Relaxed structures: P63/mmc InSe(0001) on P63/m LaBr3(10-10)

8 cells of InSe(0001) on 3 of LaBr3(10-10), with [11-20] along [1-210]; the film is strained by −1.0% and −2.9% in the plane and +1.3% along its normal. The learned potential PET-MAD placed the film on the substrate, for up to three pairs of terminations. DFT then relaxed up to 6 Å on each side of the interface, with the rest of the substrate held and the rest of the film rigid, and the same atoms of each slab alone.

The interface (54 Br, 48 In, 18 La and 48 Se atoms), relaxed in r2SCAN+rVV10:
168
Lattice="0 7.973 0 -13.5455 0 0 0 0 60.48" pbc="T T F"
Br -12.416 4.936 7.71
Br -7.9 4.936 7.71
Br -3.385 4.936 7.71
Br -12.415 1.825 9.177
Br -7.9 1.825 9.177
Br -3.385 1.825 9.177
La -10.155 4.005 9.492
La -5.64 4.005 9.492
La -1.125 4.005 9.492
Br -10.155 7.08 9.786
Br -5.64 7.08 9.786
Br -1.125 7.08 9.786
Br -12.417 4.815 11.447
Br -7.901 4.815 11.447
Br -3.386 4.815 11.447
La -12.417 7.946 11.726
La -7.902 7.946 11.726
La -3.387 7.946 11.726
Br -10.161 2.066 11.966
Br -5.645 2.066 11.966
Br -1.13 2.066 11.966
Br -10.159 6.712 13.434
Br -5.644 6.712 13.434
Br -1.129 6.712 13.434
Br -12.417 1.261 14.625
Br -7.901 1.261 14.625
Br -3.386 1.261 14.625
Br -12.417 5.865 16.092
Br -7.901 5.865 16.092
Br -3.386 5.865 16.092
La -10.159 0 16.331
La -5.644 0 16.331
La -1.129 0 16.331
Br -10.159 3.139 16.687
Br -5.644 3.139 16.687
Br -1.129 3.139 16.687
Br -12.417 0.847 18.276
Br -7.901 0.847 18.276
Br -3.386 0.847 18.276
La -12.417 3.987 18.633
La -7.901 3.987 18.633
La -3.386 3.987 18.633
Br -10.159 6.095 18.872
Br -5.644 6.095 18.872
Br -1.129 6.095 18.872
Br -10.159 2.725 20.339
Br -5.644 2.725 20.339
Br -1.129 2.725 20.339
Br -12.417 5.248 21.53
Br -7.901 5.248 21.53
Br -3.386 5.248 21.53
Br -12.417 1.92 22.977
Br -7.9 1.921 22.985
Br -3.388 1.918 22.993
La -10.159 4.026 23.246
La -5.639 4.022 23.248
La -1.134 4.02 23.245
Br -10.154 7.164 23.429
Br -5.635 7.162 23.475
Br -1.142 7.162 23.463
Br -12.431 4.874 25.162
Br -7.888 4.882 25.177
Br -3.385 4.889 25.191
La -3.381 -0.001 25.447
La -12.422 7.965 25.396
La -7.9 7.964 25.409
Br -10.157 2.157 25.811
Br -5.644 2.175 25.801
Br -1.13 2.171 25.805
Br -10.184 6.908 27.064
Br -5.638 7.019 27.195
Br -1.102 6.993 27.178
Se -13.228 1.357 30.226
Se -6.472 1.364 30.244
Se -9.854 3.357 30.235
Se -3.077 3.355 30.218
Se -13.217 5.339 30.24
Se -6.482 5.322 30.271
Se -3.095 7.343 30.265
Se -9.829 7.359 30.385
In -0.802 3.35 31.541
In -0.796 7.334 31.539
In -10.978 1.401 31.588
In -4.193 1.378 31.556
In -7.593 3.337 31.574
In -10.963 5.326 31.584
In -4.195 5.332 31.555
In -7.522 7.339 31.599
In -4.189 1.363 34.343
In -0.801 3.352 34.337
In -4.187 5.344 34.343
In -0.799 7.34 34.335
In -10.964 1.367 34.357
In -7.577 3.351 34.35
In -10.962 5.34 34.354
In -7.566 7.34 34.361
Se -13.236 1.36 35.655
Se -6.464 1.36 35.655
Se -9.85 3.353 35.655
Se -3.077 3.353 35.655
Se -13.236 5.346 35.655
Se -6.464 5.346 35.655
Se -9.85 7.34 35.655
Se -3.077 7.34 35.655
Se -10.956 1.362 38.811
Se -4.183 1.362 38.811
Se -7.57 3.355 38.811
Se -0.797 3.355 38.811
Se -10.956 5.348 38.811
Se -4.183 5.348 38.811
Se -7.57 7.341 38.811
Se -0.797 7.341 38.811
In -13.23 1.361 40.122
In -6.457 1.361 40.122
In -9.844 3.355 40.122
In -3.071 3.355 40.122
In -13.23 5.348 40.122
In -6.457 5.348 40.122
In -9.844 7.341 40.122
In -3.071 7.341 40.122
In -13.233 1.363 42.911
In -6.46 1.363 42.911
In -9.846 3.356 42.911
In -3.074 3.356 42.911
In -13.233 5.349 42.911
In -6.46 5.349 42.911
In -9.846 7.343 42.911
In -3.074 7.343 42.911
Se -10.958 1.363 44.221
Se -4.185 1.363 44.221
Se -7.572 3.356 44.221
Se -0.799 3.356 44.221
Se -10.958 5.349 44.221
Se -4.185 5.349 44.221
Se -7.572 7.343 44.221
Se -0.799 7.343 44.221
Se -13.238 1.365 47.38
Se -6.465 1.365 47.38
Se -9.852 3.358 47.38
Se -3.079 3.358 47.38
Se -13.238 5.352 47.38
Se -6.465 5.352 47.38
Se -9.852 7.345 47.38
Se -3.079 7.345 47.38
In -10.963 1.365 48.687
In -4.191 1.365 48.687
In -7.577 3.358 48.687
In -0.804 3.358 48.687
In -10.963 5.351 48.687
In -4.191 5.351 48.687
In -7.577 7.345 48.687
In -0.804 7.345 48.687
In -10.956 1.36 51.475
In -4.183 1.36 51.475
In -7.569 3.353 51.475
In -0.796 3.353 51.475
In -10.956 5.347 51.475
In -4.183 5.347 51.475
In -7.569 7.34 51.475
In -0.796 7.34 51.475
Se -13.229 1.359 52.786
Se -6.457 1.359 52.786
Se -9.843 3.352 52.786
Se -3.07 3.352 52.786
Se -13.229 5.345 52.786
Se -6.457 5.345 52.786
Se -9.843 7.339 52.786
Se -3.07 7.339 52.786

The strained slab of P63/mmc InSe(0001) alone (48 In and 48 Se atoms), relaxed in r2SCAN+rVV10:
96
Lattice="0 7.973 0 -13.5455 0 0 0 0 35.84" pbc="T T F"
Se -13.23 1.355 6.653
Se -6.458 1.355 6.655
Se -9.845 3.35 6.652
Se -3.072 3.349 6.654
Se -13.23 5.342 6.653
Se -6.46 5.342 6.655
Se -9.847 7.335 6.651
Se -3.071 7.335 6.655
In -10.956 1.355 7.964
In -4.185 1.355 7.967
In -7.571 3.349 7.966
In -0.797 3.349 7.965
In -10.957 5.342 7.965
In -4.184 5.341 7.966
In -7.573 7.335 7.965
In -0.797 7.335 7.966
In -10.963 1.359 10.752
In -4.191 1.36 10.753
In -7.577 3.353 10.753
In -0.804 3.353 10.752
In -10.963 5.347 10.752
In -4.191 5.346 10.753
In -7.578 7.34 10.752
In -0.804 7.339 10.753
Se -13.239 1.36 12.058
Se -6.466 1.36 12.058
Se -9.853 3.354 12.058
Se -3.08 3.354 12.058
Se -13.239 5.347 12.058
Se -6.466 5.347 12.058
Se -9.853 7.34 12.058
Se -3.08 7.34 12.058
Se -10.959 1.362 15.214
Se -4.186 1.362 15.214
Se -7.572 3.356 15.214
Se -0.799 3.356 15.214
Se -10.959 5.349 15.214
Se -4.186 5.349 15.214
Se -7.572 7.342 15.214
Se -0.799 7.342 15.214
In -13.233 1.362 16.525
In -6.46 1.362 16.525
In -9.847 3.355 16.525
In -3.074 3.355 16.525
In -13.233 5.349 16.525
In -6.46 5.349 16.525
In -9.847 7.342 16.525
In -3.074 7.342 16.525
In -13.235 1.363 19.314
In -6.463 1.363 19.314
In -9.849 3.357 19.314
In -3.076 3.357 19.314
In -13.235 5.35 19.314
In -6.463 5.35 19.314
In -9.849 7.343 19.314
In -3.076 7.343 19.314
Se -10.961 1.363 20.625
Se -4.188 1.363 20.625
Se -7.574 3.357 20.625
Se -0.801 3.357 20.625
Se -10.961 5.35 20.625
Se -4.188 5.35 20.625
Se -7.574 7.343 20.625
Se -0.801 7.343 20.625
Se -13.241 1.366 23.783
Se -6.468 1.366 23.783
Se -9.854 3.359 23.783
Se -3.082 3.359 23.783
Se -13.241 5.352 23.783
Se -6.468 5.352 23.783
Se -9.854 7.346 23.783
Se -3.082 7.346 23.783
In -10.966 1.366 25.09
In -4.193 1.366 25.09
In -7.58 3.359 25.09
In -0.807 3.359 25.09
In -10.966 5.352 25.09
In -4.193 5.352 25.09
In -7.58 7.345 25.09
In -0.807 7.345 25.09
In -10.958 1.361 27.878
In -4.185 1.361 27.878
In -7.572 3.354 27.878
In -0.799 3.354 27.878
In -10.958 5.347 27.878
In -4.185 5.347 27.878
In -7.572 7.341 27.878
In -0.799 7.341 27.878
Se -13.232 1.359 29.189
Se -6.459 1.359 29.189
Se -9.846 3.353 29.189
Se -3.073 3.353 29.189
Se -13.232 5.346 29.189
Se -6.459 5.346 29.189
Se -9.846 7.339 29.189
Se -3.073 7.339 29.189
